Relaxed crystal structures

CrMnAs2 (Pmn21), relaxed in PBE:
{"group": "Pmn2_1", "cell": {"a": 3.465, "b": 5.569, "c": 6.159}, "sites": [["Cr", "2a", 0, 0.7533, 0.2], ["Mn", "2a", 0, 0.252, 0.301], ["As", "2a", 0, 0.9499, 0.5794], ["As", "2a", 0, 0.4533, 0.9192]]}
